Relaxed point defects in Zr5Ga2C3 (R-3m)

Each is one defect in a periodic cell, named by the atoms that it adds and removes. Nearby atoms may have rearranged, and its site needn't be the most stable one. Unless it was free, the lattice is the bulk crystal's, which may come from another functional.

One interstitial He atom (C21Ga14HeZr35), relaxed in r2SCAN with the lattice free:
71
Lattice="6.6835 -5.7882 0.0001 -5.0127 14.4704 -0.0002 -8.3544 24.1172 16.8706" pbc="T T T"
Zr 5.037 -2.91 0.006
Zr 3.367 -0.012 0.006
Zr 1.698 2.878 0.014
Zr 0.028 5.774 0.006
Zr -1.644 8.67 0.014
Zr -3.318 11.562 0.014
Zr -4.987 14.456 0.01
C 0.033 1.913 1.408
C 3.365 1.939 1.443
C -1.645 4.809 1.404
C 1.718 4.8 1.443
C 0.024 7.712 1.408
C -1.665 10.584 1.442
C -3.323 13.486 1.408
Zr 0.014 3.841 2.596
Zr -1.636 6.731 2.596
Zr 1.683 6.749 2.612
Zr -3.316 9.633 2.626
Zr 0.041 9.64 2.612
Zr -1.643 12.539 2.595
Zr -3.318 15.404 2.612
Ga -0.029 5.672 4.918
Ga -1.042 8.316 4.924
He -3.314 9.63 4.897
Ga -0.036 11.661 4.918
Ga -3.312 12.258 4.924
Ga -4.987 14.456 4.915
Ga -1.53 14.459 4.918
Ga -3.922 17.005 4.924
Zr 1.675 6.746 7.21
Zr 0.043 9.648 7.21
Zr -1.638 12.536 7.23
Zr -3.312 15.398 7.21
Zr -4.999 18.317 7.23
Zr -6.653 21.198 7.23
Zr -8.329 24.103 7.191
C -1.663 10.585 8.461
C -3.322 13.485 8.496
C -4.979 16.384 8.496
C -1.647 16.407 8.46
C -6.658 19.28 8.506
C -3.297 19.27 8.46
C -4.99 22.181 8.496
Zr 0.018 11.556 9.75
Zr -4.987 14.456 9.744
Zr -1.647 14.465 9.749
Zr -3.314 17.349 9.737
Zr -4.978 20.241 9.749
Zr -6.658 23.141 9.737
Zr -8.331 26.031 9.737
Ga -3.319 15.425 12.006
Ga -4.991 18.307 12.004
Ga -6.65 21.209 12.004
Ga -3.311 21.21 12.006
Ga -8.329 24.103 12
Ga -4.989 24.098 12.006
Ga -6.663 27.005 12.004
Zr -3.317 17.35 14.285
Zr -4.987 20.246 14.285
Zr -6.657 23.138 14.285
Zr -8.329 26.033 14.285
Zr -4.986 26.032 14.285
Zr -10 28.927 14.287
Zr -6.659 28.926 14.285
C -3.317 19.279 15.464
C -4.987 22.174 15.468
C -6.658 25.069 15.464
C -8.328 27.962 15.468
C -10 30.856 15.468
C -6.657 30.856 15.464
C -11.671 33.75 15.465

One interstitial B atom (BC21Ga14Zr35), relaxed in r2SCAN with the lattice free:
71
Lattice="-8.3516 -2.8931 0 15.0328 -2.8931 0 25.0547 -4.8218 16.7542" pbc="T T T"
C -3.315 -3.849 1.402
C 0.023 -3.845 1.403
C 3.363 -3.844 1.402
C 6.701 -3.849 1.402
C 10.044 -3.847 1.4
C 13.387 -3.848 1.403
C 1.691 -0.955 1.403
Zr 1.696 -4.813 2.577
Zr 5.033 -4.813 2.584
Zr 8.373 -4.808 2.577
Zr 11.712 -4.814 2.577
Zr 15.055 -4.812 2.592
Zr 3.362 -1.917 2.584
Zr 6.705 -1.918 2.584
Ga 10.047 -5.758 4.862
Ga 13.36 -5.796 4.862
Ga 16.756 -5.787 4.862
Ga 6.698 -5.744 4.862
Ga 5.033 -2.883 4.863
Ga 8.388 -2.894 4.862
Ga 11.698 -2.889 4.862
Zr 16.727 -7.713 7.135
Zr 5.018 -4.818 7.12
Zr 8.381 -4.807 7.135
Zr 11.707 -4.808 7.135
Zr 15.055 -4.812 7.1
Zr 18.398 -4.795 7.12
Zr 21.75 -4.821 7.12
C 11.715 -6.738 8.376
C 15.06 -6.745 8.379
C 18.394 -6.741 8.376
C 21.738 -6.742 8.376
C 10.044 -3.847 8.38
C 13.379 -3.849 8.379
C 16.728 -3.841 8.379
Zr 6.679 -5.785 9.625
Zr 13.405 -5.793 9.625
Zr 16.73 -5.75 9.625
Zr 20.066 -5.776 9.612
Zr 23.431 -5.795 9.706
Zr 26.719 -5.788 9.706
Zr 10.048 -5.745 9.706
B 25.077 -6.74 11.834
Ga 23.203 -7.83 11.891
Ga 26.958 -7.819 11.891
Ga 20.153 -7.579 11.889
Ga 16.719 -7.465 11.891
Ga 18.461 -4.949 11.889
Ga 15.055 -4.812 11.89
Ga 21.585 -4.799 11.889
Zr 25.08 -8.639 14.092
Zr 23.431 -5.793 14.092
Zr 26.72 -5.788 14.092
Zr 21.717 -8.674 14.168
Zr 28.432 -8.684 14.168
Zr 16.732 -5.756 14.168
Zr 20.066 -5.776 14.181
C 26.741 -9.626 15.335
C 30.095 -9.644 15.33
C 18.393 -6.749 15.335
C 21.746 -6.738 15.335
C 25.077 -6.74 15.333
C 28.405 -6.741 15.33
C 31.764 -6.729 15.33
Zr 16.727 -7.711 16.733
Zr 20.055 -7.71 16.737
Zr 23.412 -7.7 16.733
Zr 26.741 -7.703 16.733
Zr 30.088 -7.705 16.749
Zr 33.43 -7.692 16.737
Zr 36.779 -7.712 16.737

One interstitial Be atom (BeC21Ga14Zr35), relaxed in r2SCAN with the lattice free:
71
Lattice="-8.3561 -2.8947 0 15.0411 -2.8947 0 25.0684 -4.8244 16.814" pbc="T T T"
Zr 8.341 -2.888 0.014
C -3.359 -3.854 1.418
C -0.014 -3.854 1.415
C 3.327 -3.85 1.418
C 6.671 -3.851 1.415
C 10.01 -3.852 1.415
C 13.355 -3.852 1.41
C 1.658 -0.959 1.418
Zr 1.658 -4.817 2.597
Zr 5.001 -4.818 2.589
Zr 8.341 -4.819 2.597
Zr 11.683 -4.814 2.589
Zr 15.023 -4.819 2.589
Zr 3.327 -1.923 2.605
Zr 6.669 -1.922 2.597
Ga 13.355 -5.763 4.879
Ga 16.66 -5.799 4.878
Ga 10.016 -5.741 4.878
Ga 5.032 -2.911 4.878
Ga 8.341 -2.888 4.877
Ga 11.7 -2.897 4.879
Ga 15.009 -2.897 4.879
Zr 8.326 -4.82 7.138
Zr 18.368 -4.817 7.109
Zr 21.716 -4.803 7.138
Zr 25.063 -4.829 7.138
Zr 5.001 -4.827 7.157
Zr 11.691 -4.81 7.157
Zr 15.016 -4.814 7.157
C 18.376 -6.752 8.391
C 11.684 -6.738 8.391
C 15.03 -6.747 8.401
C 21.709 -6.744 8.401
C 10.011 -3.856 8.401
C 13.355 -3.852 8.42
C 16.689 -3.856 8.391
Zr 9.983 -5.799 9.636
Zr 16.727 -5.799 9.636
Zr 23.382 -5.782 9.648
Zr 20.04 -5.748 9.636
Zr 6.657 -5.782 9.715
Zr 13.361 -5.771 9.715
Zr 26.731 -5.794 9.715
Ga 26.466 -7.91 11.936
Ga 16.561 -7.674 11.935
Ga 23.483 -7.614 11.935
Ga 19.998 -7.389 11.936
Be 28.396 -6.747 11.919
Ga 21.746 -4.954 11.935
Ga 15.327 -4.943 11.936
Ga 18.368 -4.817 11.934
Zr 25.026 -8.69 14.247
Zr 28.401 -8.662 14.177
Zr 16.722 -5.799 14.247
Zr 20.042 -5.752 14.247
Zr 23.382 -5.782 14.237
Zr 26.735 -5.794 14.177
Zr 30.051 -5.785 14.177
C 26.729 -9.628 15.409
C 30.065 -9.638 15.404
C 18.378 -6.758 15.409
C 21.709 -6.751 15.404
C 31.724 -6.75 15.409
C 25.057 -6.747 15.404
C 28.396 -6.747 15.395
Zr 20.041 -7.718 16.806
Zr 23.372 -7.715 16.812
Zr 26.729 -7.708 16.806
Zr 30.061 -7.71 16.806
Zr 36.755 -7.702 16.812
Zr 25.061 -4.825 16.812

One interstitial H atom (C21Ga14HZr35), relaxed in r2SCAN with the lattice free:
71
Lattice="-8.3522 -2.8933 0 15.034 -2.8933 0 25.0567 -4.8222 16.8015" pbc="T T T"
Zr -1.664 -2.893 0.009
Zr 1.666 -2.891 0.009
Zr 0 -0.008 0.009
C -3.335 -3.858 1.401
C 3.338 -3.856 1.401
C 6.681 -3.865 1.401
C 10.023 -3.86 1.402
C 13.376 -3.867 1.431
C 0.001 -3.846 1.431
C 1.659 -0.974 1.431
Zr 5.006 -4.818 2.588
Zr 8.355 -4.817 2.588
Zr 11.686 -4.825 2.588
Zr 3.35 -1.929 2.588
Zr 6.68 -1.94 2.588
Zr 10.028 -1.937 2.588
Zr 15.035 -4.824 2.679
Ga 13.127 -5.93 4.876
Ga 16.946 -5.924 4.876
Ga 9.992 -5.782 4.874
Ga 6.679 -5.513 4.876
H 15.035 -4.824 4.859
Ga 5.012 -2.895 4.871
Ga 8.374 -2.871 4.874
Ga 11.704 -2.926 4.874
Zr 15.035 -4.824 7.044
Zr 5.002 -4.817 7.141
Zr 8.359 -4.817 7.142
Zr 11.685 -4.823 7.142
Zr 18.387 -4.819 7.141
Zr 21.715 -4.836 7.141
Zr 25.06 -4.833 7.142
C 21.715 -6.758 8.413
C 15.035 -6.74 8.379
C 18.372 -6.749 8.413
C 10.023 -3.86 8.415
C 13.375 -3.866 8.379
C 16.694 -3.866 8.379
C 20.051 -3.859 8.413
Zr 10.019 -5.791 9.668
Zr 13.372 -5.784 9.651
Zr 16.698 -5.784 9.651
Zr 20.046 -5.789 9.675
Zr 23.387 -5.783 9.668
Zr 26.733 -5.791 9.668
Zr 15.035 -2.904 9.651
Ga 16.707 -7.707 11.923
Ga 20.058 -7.731 11.925
Ga 23.377 -7.721 11.923
Ga 26.736 -7.724 11.923
Ga 15.035 -4.824 11.92
Ga 18.358 -4.827 11.925
Ga 21.723 -4.807 11.925
Zr 25.058 -8.681 14.205
Zr 28.397 -8.68 14.208
Zr 16.704 -5.79 14.208
Zr 20.046 -5.789 14.202
Zr 23.387 -5.789 14.205
Zr 26.727 -5.788 14.205
Zr 30.07 -5.789 14.208
C 30.069 -9.648 15.387
C 18.376 -6.752 15.387
C 21.716 -6.753 15.387
C 25.057 -6.753 15.389
C 28.397 -6.753 15.387
C 31.74 -6.752 15.387
C 35.081 -6.754 15.387
Zr 20.044 -7.718 16.797
Zr 30.069 -7.718 16.797
Zr 33.41 -7.715 16.797
Zr 36.752 -7.719 16.797

One interstitial F atom (C21FGa14Zr35), relaxed in r2SCAN with the lattice free:
71
Lattice="-8.3649 -2.8977 0 15.0569 -2.8977 0 25.0948 -4.8295 16.8225" pbc="T T T"
C 3.355 -3.866 1.365
C 6.696 -3.878 1.365
C 10.048 -3.873 1.361
C 13.415 -3.884 1.427
C 0.008 -3.849 1.427
C 1.662 -0.989 1.427
C 5.036 -0.978 1.365
Zr 8.378 -4.82 2.548
Zr 11.703 -4.845 2.548
Zr 10.062 -1.954 2.548
Zr 5.015 -4.824 2.569
Zr 6.696 -1.961 2.569
Zr 3.376 -1.937 2.569
Zr 15.067 -4.839 2.687
F 15.067 -4.839 4.84
Ga 12.736 -6.162 4.876
Ga 9.95 -5.722 4.869
Ga 6.721 -5.057 4.876
Ga 2.321 -3.298 4.876
Ga 11.698 -3.033 4.869
Ga 5.029 -2.907 4.861
Ga 8.495 -2.864 4.869
Zr 15.067 -4.839 7.007
Zr 21.756 -4.869 7.149
Zr 5.004 -4.822 7.149
Zr 18.44 -4.826 7.149
Zr 25.117 -4.859 7.177
Zr 8.386 -4.818 7.177
Zr 11.697 -4.84 7.177
C 18.411 -6.762 8.441
C 21.752 -6.777 8.441
C 15.065 -6.747 8.367
C 13.415 -3.883 8.367
C 16.72 -3.887 8.367
C 20.094 -3.876 8.441
C 10.048 -3.873 8.457
Zr 13.406 -5.801 9.645
Zr 16.73 -5.796 9.645
Zr 15.064 -2.92 9.645
Zr 10.04 -5.813 9.689
Zr 20.086 -5.805 9.691
Zr 23.429 -5.795 9.689
Zr 26.788 -5.808 9.689
Ga 20.124 -7.777 11.931
Ga 23.4 -7.766 11.931
Ga 16.73 -7.695 11.931
Ga 26.819 -7.75 11.931
Ga 18.358 -4.853 11.931
Ga 15.067 -4.839 11.919
Ga 21.774 -4.785 11.931
Zr 25.107 -8.703 14.205
Zr 28.452 -8.699 14.214
Zr 16.736 -5.805 14.214
Zr 20.086 -5.805 14.198
Zr 23.43 -5.807 14.205
Zr 26.777 -5.803 14.205
Zr 30.126 -5.808 14.214
C 30.125 -9.674 15.389
C 18.414 -6.77 15.385
C 21.757 -6.77 15.385
C 25.105 -6.771 15.387
C 28.445 -6.77 15.389
C 31.8 -6.767 15.389
C 35.143 -6.772 15.385
Zr 20.083 -7.739 16.791
Zr 23.439 -7.736 16.815
Zr 26.773 -7.73 16.815
Zr 30.124 -7.737 16.799
Zr 33.469 -7.734 16.791
Zr 36.818 -7.738 16.791
Zr 25.101 -4.846 16.815

One interstitial Co atom (C21CoGa14Zr35, net moment 0.9 μB), relaxed in r2SCAN with the lattice free:
71
Lattice="-8.3521 -2.8934 -0.0004 15.0357 -2.8992 0.0012 25.0608 -4.833 16.859" pbc="T T T"
Zr 1.72 -2.881 -0.001
C -3.298 -3.852 1.388
C 13.401 -3.869 1.368
C 0.044 -3.849 1.415
C 3.388 -3.846 1.412
C 6.716 -3.849 1.385
C 10.059 -3.844 1.387
C 1.725 -0.963 1.402
Zr 8.385 -4.806 2.546
Zr 5.058 -4.862 2.567
Zr 1.715 -4.815 2.581
Zr 11.73 -4.814 2.591
Zr 15.078 -4.805 2.591
Zr 3.408 -1.912 2.622
Zr 6.723 -1.931 2.59
Ga 12.144 -6.542 4.894
Ga 16.597 -5.792 4.887
Ga 6.808 -5.744 4.887
Ga 9.702 -5.735 4.886
Co 13.486 -4.617 4.897
Ga 5.248 -3.24 4.887
Ga 8.534 -2.922 4.886
Ga 11.714 -2.835 4.887
Zr 18.452 -4.812 7.124
Zr 16.755 -7.716 7.173
Zr 5.062 -4.872 7.189
Zr 8.384 -4.802 7.213
Zr 11.729 -4.811 7.166
Zr 15.08 -4.806 7.166
Zr 21.771 -4.832 7.166
C 11.743 -6.754 8.445
C 15.086 -6.749 8.423
C 18.428 -6.75 8.422
C 16.762 -3.859 8.431
C 21.757 -6.75 8.458
C 13.405 -3.867 8.478
C 10.059 -3.844 8.456
Zr 6.731 -5.789 9.719
Zr 10.075 -5.79 9.693
Zr 13.409 -5.791 9.696
Zr 16.764 -5.78 9.676
Zr 20.086 -5.787 9.687
Zr 23.43 -5.776 9.715
Zr 26.769 -5.789 9.71
Ga 16.746 -7.676 11.965
Ga 20.081 -7.701 11.966
Ga 23.46 -7.718 11.969
Ga 26.766 -7.738 11.966
Ga 15.118 -4.855 11.962
Ga 18.407 -4.826 11.961
Ga 21.742 -4.82 11.966
Zr 21.763 -8.686 14.243
Zr 23.431 -5.789 14.243
Zr 26.774 -5.789 14.248
Zr 25.105 -8.684 14.256
Zr 28.446 -8.685 14.253
Zr 16.75 -5.787 14.256
Zr 20.089 -5.786 14.252
C 30.116 -9.651 15.428
C 26.775 -9.648 15.431
C 18.422 -6.755 15.429
C 21.762 -6.755 15.423
C 25.103 -6.754 15.427
C 28.443 -6.755 15.426
C 31.784 -6.754 15.429
Zr 16.75 -7.722 16.836
Zr 20.097 -7.721 16.846
Zr 23.429 -7.721 16.849
Zr 33.452 -7.716 16.844
Zr 36.796 -7.724 16.845
Zr 30.111 -7.721 16.855

One interstitial N atom (C21Ga14NZr35), relaxed in r2SCAN with the lattice free:
71
Lattice="-8.3535 -2.897 0.0199 6.6799 -5.7856 -0.0328 25.0028 -4.779 16.8451" pbc="T T T"
C 5.026 -6.761 1.348
C -1.631 -6.758 1.362
C 1.69 -6.751 1.397
C -3.328 -3.895 1.37
C 0.045 -3.876 1.412
C 3.349 -3.882 1.401
C 1.682 -0.983 1.383
Zr 3.357 -7.783 2.511
Zr 5.075 -4.807 2.518
Zr 6.687 -7.716 2.552
Zr -1.649 -4.834 2.559
Zr 1.693 -4.84 2.612
Zr 8.376 -4.839 2.552
Zr 3.355 -1.951 2.569
Ga 4.057 -6.216 4.613
Ga 5.023 -8.817 4.881
Ga 8.27 -8.328 4.885
Ga 9.959 -5.855 4.868
Ga 6.789 -5.767 4.88
Ga 8.016 -3.057 4.896
Ga 5.033 -2.659 4.887
N 3.198 -5.689 6.165
Zr 16.696 -7.7 7.146
Zr 6.614 -7.688 7.205
Zr 13.296 -7.676 7.214
Zr 9.981 -7.646 7.215
Zr 4.887 -4.805 7.18
Zr 8.273 -4.791 7.229
Zr 11.619 -4.704 7.168
C 9.957 -9.603 8.493
C 13.313 -9.602 8.465
C 8.289 -6.72 8.475
C 11.631 -6.713 8.48
C 14.954 -6.693 8.464
C 9.957 -3.803 8.508
C 13.289 -3.806 8.476
Zr 11.638 -8.653 9.736
Zr 14.979 -8.629 9.727
Zr 6.617 -5.747 9.742
Zr 9.965 -5.744 9.741
Zr 13.287 -5.734 9.731
Zr 16.641 -5.743 9.716
Zr 18.318 -8.637 9.771
Ga 14.968 -10.581 11.967
Ga 18.322 -10.614 11.973
Ga 13.309 -7.661 11.986
Ga 16.616 -7.662 11.984
Ga 20.034 -7.66 11.971
Ga 14.976 -4.786 11.98
Ga 18.332 -4.775 11.969
Zr 19.998 -11.54 14.239
Zr 18.329 -8.648 14.23
Zr 21.671 -8.646 14.237
Zr 25.011 -8.647 14.226
Zr 20.003 -5.751 14.248
Zr 14.985 -8.649 14.256
Zr 16.66 -5.75 14.254
C 21.673 -12.509 15.404
C 20 -9.613 15.416
C 23.346 -9.611 15.411
C 26.687 -9.61 15.402
C 18.333 -6.72 15.422
C 21.672 -6.719 15.421
C 25.017 -6.718 15.404
Zr 21.676 -10.578 16.818
Zr 25.026 -10.578 16.822
Zr 28.357 -10.576 16.813
Zr 16.671 -7.689 16.842
Zr 19.999 -7.693 16.833
Zr 23.353 -7.686 16.819
Zr 26.687 -7.685 16.827

One interstitial O atom (C21Ga14OZr35), relaxed in r2SCAN with the lattice free:
71
Lattice="-8.351 -2.8976 0.0173 6.6768 -5.7835 -0.0284 25.0006 -4.7795 16.8529" pbc="T T T"
C -1.638 -6.754 1.369
C 5.018 -6.755 1.358
C 1.681 -6.747 1.401
C -3.333 -3.889 1.376
C 0.037 -3.873 1.414
C 3.343 -3.876 1.405
C 1.678 -0.978 1.389
Zr 3.345 -7.775 2.519
Zr 5.065 -4.799 2.525
Zr 6.681 -7.713 2.556
Zr -1.656 -4.828 2.564
Zr 1.683 -4.834 2.608
Zr 8.368 -4.833 2.561
Zr 3.348 -1.947 2.578
Ga 4.147 -6.263 4.628
Ga 5.007 -8.823 4.89
Ga 8.265 -8.352 4.888
Ga 6.799 -5.76 4.89
Ga 9.985 -5.843 4.877
Ga 8.054 -3.031 4.898
Ga 5.032 -2.716 4.894
O 3.214 -5.699 6.154
Zr 6.605 -7.682 7.202
Zr 9.976 -7.653 7.211
Zr 13.296 -7.676 7.216
Zr 16.674 -7.689 7.169
Zr 4.916 -4.795 7.21
Zr 8.279 -4.787 7.226
Zr 11.623 -4.735 7.198
C 9.954 -9.609 8.475
C 13.309 -9.602 8.467
C 8.289 -6.719 8.473
C 11.63 -6.713 8.477
C 14.964 -6.698 8.456
C 9.964 -3.802 8.489
C 13.285 -3.803 8.475
Zr 11.636 -8.648 9.733
Zr 14.974 -8.629 9.726
Zr 6.622 -5.749 9.741
Zr 9.966 -5.745 9.736
Zr 13.294 -5.74 9.729
Zr 16.638 -5.741 9.713
Zr 18.312 -8.634 9.762
Ga 14.975 -10.575 11.972
Ga 18.312 -10.607 11.975
Ga 13.308 -7.668 11.988
Ga 16.617 -7.659 11.986
Ga 20.019 -7.657 11.975
Ga 14.973 -4.789 11.984
Ga 18.326 -4.777 11.973
Zr 19.992 -11.537 14.249
Zr 18.324 -8.646 14.243
Zr 21.665 -8.643 14.246
Zr 25.004 -8.644 14.238
Zr 14.983 -8.648 14.264
Zr 16.656 -5.749 14.264
Zr 19.998 -5.749 14.258
C 21.666 -12.505 15.416
C 19.994 -9.61 15.426
C 23.339 -9.608 15.421
C 26.679 -9.606 15.413
C 18.328 -6.719 15.432
C 21.666 -6.717 15.431
C 25.011 -6.715 15.416
Zr 21.668 -10.573 16.83
Zr 25.016 -10.574 16.834
Zr 28.348 -10.571 16.827
Zr 19.994 -7.69 16.843
Zr 23.345 -7.683 16.83
Zr 26.68 -7.681 16.838
Zr 16.666 -7.687 16.852

One interstitial Zn atom (C21Ga14ZnZr35), relaxed in r2SCAN with the lattice free:
71
Lattice="-8.3605 -2.8963 0 15.0488 -2.896 -0.0001 25.0812 -4.8266 16.8864" pbc="T T T"
Zr 6.724 -5.779 0.004
Zr -4.993 -2.878 0.011
Zr -1.652 -2.876 0.004
Zr 1.694 -2.892 0.004
Zr 8.392 -2.884 0.011
Zr 11.727 -2.888 0.011
C 0.026 -3.85 1.418
C 3.365 -3.866 1.403
C -3.33 -3.836 1.403
C 6.731 -3.845 1.404
C 10.058 -3.849 1.423
C 13.402 -3.848 1.418
C 1.699 -0.952 1.419
Zr 1.693 -4.819 2.627
Zr 5.074 -4.797 2.567
Zr 8.393 -4.816 2.628
Zr 11.729 -4.808 2.627
Zr 15.074 -4.814 2.592
Zr 3.37 -1.955 2.568
Zr 6.683 -1.899 2.568
Ga 10.272 -6.235 4.92
Ga 13.532 -5.813 4.919
Ga 16.711 -5.643 4.919
Zn 10.061 -3.851 4.925
Ga 14.974 -2.985 4.92
Ga 5.048 -2.887 4.92
Ga 7.901 -2.82 4.921
Ga 12.021 -2.478 4.921
Zr 16.738 -7.71 7.189
Zr 8.39 -4.821 7.188
Zr 11.735 -4.807 7.19
Zr 15.074 -4.814 7.232
Zr 18.42 -4.856 7.26
Zr 5.077 -4.793 7.261
Zr 21.726 -4.794 7.26
C 18.416 -6.758 8.505
C 11.72 -6.736 8.505
C 15.069 -6.743 8.486
C 21.776 -6.74 8.504
C 16.748 -3.854 8.485
C 10.058 -3.849 8.47
C 13.407 -3.845 8.487
Zr 10.053 -5.77 9.733
Zr 23.445 -5.78 9.734
Zr 26.773 -5.788 9.735
Zr 6.728 -5.78 9.753
Zr 13.396 -5.767 9.753
Zr 16.739 -5.791 9.753
Zr 20.091 -5.779 9.782
Ga 16.748 -7.726 12.011
Ga 20.089 -7.747 12.013
Ga 23.448 -7.699 12.011
Ga 26.763 -7.707 12.011
Ga 15.075 -4.814 12.014
Ga 18.389 -4.791 12.013
Ga 21.796 -4.799 12.013
Zr 21.763 -8.674 14.295
Zr 25.104 -8.675 14.301
Zr 28.45 -8.676 14.294
Zr 16.748 -5.78 14.295
Zr 20.091 -5.779 14.289
Zr 23.437 -5.777 14.301
Zr 26.78 -5.782 14.301
C 26.779 -9.643 15.471
C 30.123 -9.64 15.474
C 18.42 -6.744 15.471
C 21.761 -6.744 15.471
C 25.107 -6.745 15.479
C 28.452 -6.745 15.474
C 31.795 -6.746 15.474
Zr 30.123 -7.71 16.873

One interstitial Cl atom (C21ClGa14Zr35), relaxed in r2SCAN with the lattice free:
71
Lattice="-1.6791 -8.7082 0.0019 6.7112 -5.8044 0.0105 -8.3676 24.1803 16.7549" pbc="T T T"
Zr 3.291 -11.623 0.021
C 3.29 -9.684 1.414
C -1.741 -6.783 1.403
C 1.612 -6.784 1.407
C 4.971 -6.785 1.414
C -0.065 -3.881 1.413
C 3.289 -3.881 1.41
C 1.613 -0.979 1.409
Zr 3.284 -7.75 2.584
Zr -1.745 -4.849 2.584
Zr 1.615 -4.849 2.589
Zr -0.067 -1.944 2.593
Zr 3.291 -1.943 2.579
Zr -1.744 0.956 2.572
Zr 1.61 0.957 2.573
Ga -1.782 -2.93 4.844
Ga 1.652 -2.892 4.851
Ga -3.381 0.006 4.853
Ga 3.279 -0.019 4.857
Ga -0.102 0.051 4.855
Ga -1.764 2.856 4.853
Ga 1.625 2.871 4.852
Zr -0.074 -1.936 7.067
Zr -1.765 0.963 7.138
Zr 1.594 0.964 7.112
Zr -0.071 3.833 7.094
Zr -3.416 3.859 7.102
Zr -1.75 6.761 7.094
Zr -3.413 9.664 7.095
C -5.117 4.837 8.326
C -1.737 4.818 8.343
C 1.621 4.82 8.319
C -3.425 7.734 8.319
C -3.43 1.928 8.407
C -0.087 1.924 8.404
C -0.083 7.728 8.369
Zr -0.101 -0.035 9.618
Zr -3.417 5.812 9.603
Zr -0.028 5.765 9.567
Zr -5.091 8.679 9.631
Zr -1.784 8.684 9.642
Zr -3.435 11.657 9.581
Zr -1.745 2.929 9.66
Cl -0.25 9.657 11.608
Ga -1.505 6.106 11.895
Ga -3.387 7.732 11.88
Ga -6.652 9.683 11.886
Ga -3.91 10.147 11.881
Ga -5.174 12.559 11.889
Ga -1.816 12.707 11.891
Ga -3.552 14.829 11.888
Zr -5.066 8.673 14.144
Zr -1.76 8.653 14.14
Zr -6.746 17.456 14.135
Zr -6.713 11.573 14.208
Zr -3.397 11.627 14.194
Zr -5.063 14.454 14.203
Zr -1.711 14.516 14.179
C -6.77 13.528 15.333
C -8.423 16.421 15.283
C -5.091 16.429 15.309
C -5.06 10.611 15.378
C -3.408 13.543 15.382
C -1.701 16.442 15.378
C -6.749 19.313 15.36
Zr -6.765 15.465 16.728
Zr -3.394 15.471 16.76
Zr -8.427 18.37 16.75
Zr -5.071 18.352 16.751
Zr -1.715 18.362 16.75
Zr -6.755 21.263 16.755
